Relaxed structures from a DFT study of Sb on Si's site next to Zn on Si's site in Si (Fd-3m)

They can include metastable forms, forms that only their symmetry keeps from distorting, and reference structures, such as a clean host or a free molecule. Many lattices were held, and may come from another functional. Learned potentials proposed many of the starting structures, and made any amorphous part.

A supercell with the defect (1 Sb, 214 Si and 1 Zn atoms, net moment 1 μB), relaxed in HSE06:
216
Lattice="16.3327 0 0 0 0 16.3327 0 -16.3327 0" pbc="T T T"
Si 6.128 -15.653 0.683
Si 11.548 -15.669 0.711
Si 0.788 -15.632 0.706
Si 3.425 -12.914 0.677
Si 8.843 -12.929 0.683
Si 14.3 -12.917 0.698
Si 0.681 -10.207 0.681
Si 6.128 -10.203 0.683
Si 11.57 -10.206 0.681
Si 3.401 -7.486 0.685
Si 8.841 -7.496 0.685
Si 14.291 -7.483 0.684
Si 0.674 -4.754 0.688
Si 6.13 -4.769 0.686
Si 11.546 -4.785 0.683
Si 14.247 -2.1 0.741
Si 3.417 -2.049 0.687
Si 8.845 -2.046 0.685
Si 4.766 -14.292 2.042
Si 15.659 -14.322 2.021
Si 2.041 -11.574 2.036
Si 7.484 -11.568 2.043
Si 4.761 -8.848 2.043
Si 10.208 -8.849 2.045
Si 15.653 -8.845 2.042
Si 2.038 -6.12 2.04
Si 7.488 -6.13 2.046
Si 12.927 -6.127 2.047
Si 4.772 -3.408 2.047
Si 10.204 -3.409 2.048
Si 7.486 -0.682 2.045
Si 10.194 -14.291 2.054
Si 12.931 -11.56 2.053
Si 15.621 -3.433 2.072
Si 2.074 -0.684 2.065
Si 12.91 -0.712 2.064
Si 3.428 -15.658 3.423
Si 8.839 -15.656 3.414
Si 14.289 -15.669 3.392
Si 0.679 -12.94 3.394
Si 6.125 -12.93 3.403
Si 11.571 -12.934 3.404
Si 3.401 -10.211 3.402
Si 8.847 -10.21 3.404
Si 14.293 -10.202 3.409
Si 0.681 -7.486 3.404
Si 6.122 -7.489 3.405
Si 11.568 -7.489 3.405
Si 3.402 -4.764 3.404
Si 8.845 -4.769 3.408
Si 14.293 -4.793 3.432
Si 0.674 -2.05 3.394
Si 6.13 -2.047 3.409
Si 11.546 -2.044 3.425
Si 2.042 -14.297 4.759
Si 7.482 -14.29 4.767
Si 12.936 -14.298 4.757
Si 4.762 -11.57 4.761
Si 10.209 -11.57 4.763
Si 15.652 -11.572 4.76
Si 2.042 -8.847 4.761
Si 7.486 -8.848 4.764
Si 12.929 -8.846 4.768
Si 4.762 -6.125 4.764
Si 10.209 -6.127 4.766
Si 15.652 -6.143 4.782
Si 2.038 -3.401 4.76
Si 7.488 -3.407 4.769
Si 12.927 -3.408 4.766
Si 4.778 -0.686 4.777
Si 10.194 -0.685 4.779
Si 15.655 -0.686 4.759
Si 0.679 -15.656 6.122
Si 6.129 -15.652 6.129
Si 11.569 -15.654 6.121
Si 3.401 -12.931 6.12
Si 8.847 -12.93 6.123
Si 14.291 -12.933 6.121
Si 0.683 -10.209 6.122
Si 6.124 -10.209 6.124
Si 11.567 -10.209 6.125
Si 3.402 -7.487 6.125
Si 8.846 -7.487 6.126
Si 14.29 -7.494 6.133
Si 0.681 -4.766 6.125
Si 6.122 -4.766 6.127
Si 11.568 -4.766 6.128
Si 3.401 -2.046 6.125
Si 8.841 -2.046 6.135
Si 14.291 -2.045 6.122
Si 4.766 -14.289 7.479
Si 10.21 -14.291 7.48
Si 15.655 -14.29 7.481
Si 2.044 -11.567 7.481
Si 7.486 -11.568 7.484
Si 12.931 -11.568 7.481
Si 4.764 -8.846 7.485
Si 10.208 -8.847 7.486
Si 15.653 -8.844 7.484
Si 2.042 -6.122 7.486
Si 7.486 -6.125 7.487
Si 12.929 -6.129 7.486
Si 4.762 -3.404 7.487
Si 10.208 -3.406 7.489
Si 15.653 -3.403 7.484
Si 2.043 -0.681 7.483
Si 7.481 -0.683 7.482
Si 12.931 -0.683 7.481
Si 3.412 -15.653 8.836
Si 14.291 -15.652 8.839
Si 8.835 -15.649 8.83
Si 0.682 -12.928 8.841
Si 6.123 -12.928 8.843
Si 11.567 -12.927 8.841
Si 3.403 -10.207 8.845
Si 8.846 -10.207 8.846
Si 14.289 -10.195 8.834
Si 0.683 -7.483 8.848
Si 6.124 -7.485 8.848
Si 11.567 -7.486 8.848
Si 3.401 -4.763 8.849
Si 8.847 -4.765 8.849
Si 14.293 -4.77 8.841
Si 0.681 -2.042 8.846
Si 6.128 -2.044 8.841
Si 11.57 -2.042 8.845
Si 2.058 -14.286 10.191
Si 7.486 -14.288 10.2
Si 12.93 -14.29 10.196
Si 4.765 -11.565 10.204
Si 10.209 -11.566 10.205
Si 15.656 -11.543 10.181
Si 2.044 -8.842 10.206
Si 7.486 -8.845 10.207
Si 12.931 -8.842 10.207
Si 4.763 -6.122 10.208
Si 10.209 -6.124 10.209
Si 15.653 -6.121 10.211
Si 2.041 -3.398 10.212
Si 7.484 -3.404 10.207
Si 12.932 -3.413 10.199
Si 4.778 -0.678 10.194
Si 10.182 -0.684 10.181
Si 15.652 -0.676 10.204
Si 0.71 -15.657 11.546
Si 11.524 -15.64 11.528
Si 14.282 -12.887 11.526
Si 6.13 -15.65 11.563
Si 3.408 -12.928 11.567
Si 8.842 -12.924 11.563
Si 0.682 -10.202 11.567
Si 6.123 -10.204 11.566
Si 11.567 -10.203 11.566
Si 3.401 -7.481 11.569
Si 8.847 -7.484 11.568
Si 14.291 -7.481 11.572
Si 0.679 -4.755 11.579
Si 6.125 -4.764 11.569
Si 11.571 -4.765 11.573
Si 14.301 -2.059 11.556
Si 3.425 -2.038 11.552
Si 8.843 -2.044 11.568
Si 15.729 -14.182 12.821
Si 12.815 -0.754 12.828
Si 4.776 -14.286 12.925
Si 10.192 -14.288 12.927
Si 2.058 -11.552 12.925
Si 7.486 -11.561 12.927
Si 12.93 -11.557 12.929
Si 4.766 -8.839 12.928
Si 10.21 -8.841 12.93
Si 15.655 -8.842 12.929
Si 2.042 -6.12 12.936
Si 7.482 -6.128 12.929
Si 12.936 -6.117 12.937
Si 4.766 -3.403 12.931
Si 10.194 -3.416 12.93
Si 2.076 -0.679 12.915
Si 7.484 -0.681 12.927
Si 15.661 -3.382 12.961
Si 8.839 -15.653 14.292
Sb 14.32 -15.675 14.315
Si 3.423 -15.647 14.286
Si 0.709 -12.907 14.296
Si 6.13 -12.924 14.289
Si 11.524 -12.889 14.279
Si 3.412 -10.197 14.292
Si 8.835 -10.191 14.288
Si 14.291 -10.201 14.291
Si 0.68 -7.482 14.295
Si 6.129 -7.49 14.291
Si 11.57 -7.482 14.293
Si 3.428 -4.785 14.296
Si 8.839 -4.775 14.295
Si 14.29 -4.753 14.308
Si 0.788 -2.065 14.272
Si 11.549 -2.071 14.309
Si 6.128 -2.044 14.292
Si 2.076 -14.277 15.649
Si 4.778 -11.556 15.65
Si 15.652 -11.564 15.647
Si 7.484 -14.288 15.653
Si 12.815 -14.188 15.726
Si 10.182 -11.542 15.655
Si 2.043 -8.844 15.652
Si 7.481 -8.844 15.655
Si 12.931 -8.842 15.654
Si 4.779 -6.138 15.658
Si 10.194 -6.14 15.657
Si 15.655 -6.12 15.658
Si 2.075 -3.427 15.654
Si 7.486 -3.406 15.654
Si 12.911 -3.423 15.684
Si 4.769 -0.682 15.654
Si 10.199 -0.68 15.652
Zn 15.757 -0.854 15.822
